Relaxed surfaces of LuZrSn (P4/nmm)

Miller indices refer to the conventional cell with roughly a = 4.3 Å, c = 8.1 Å. A slab's termination, or an adsorbate's site, needn't be the most stable one. Unless it was free, the lattice is the bulk crystal's, which may come from another functional.

A (001) slab (4 Lu, 4 Sn and 4 Zr atoms), relaxed in r2SCAN:
12
Lattice="4.3372 0 0 0 4.3372 0 0 0 28.6812" pbc="T T F"
Lu 1.084 1.084 7.734
Sn 3.253 3.253 8.055
Zr 3.253 1.084 10.314
Zr 1.084 3.253 10.314
Sn 1.084 1.084 12.529
Lu 3.253 3.253 13.025
Lu 1.084 1.084 15.656
Sn 3.253 3.253 16.152
Zr 3.253 1.084 18.367
Zr 1.084 3.253 18.367
Sn 1.084 1.084 20.626
Lu 3.253 3.253 20.947
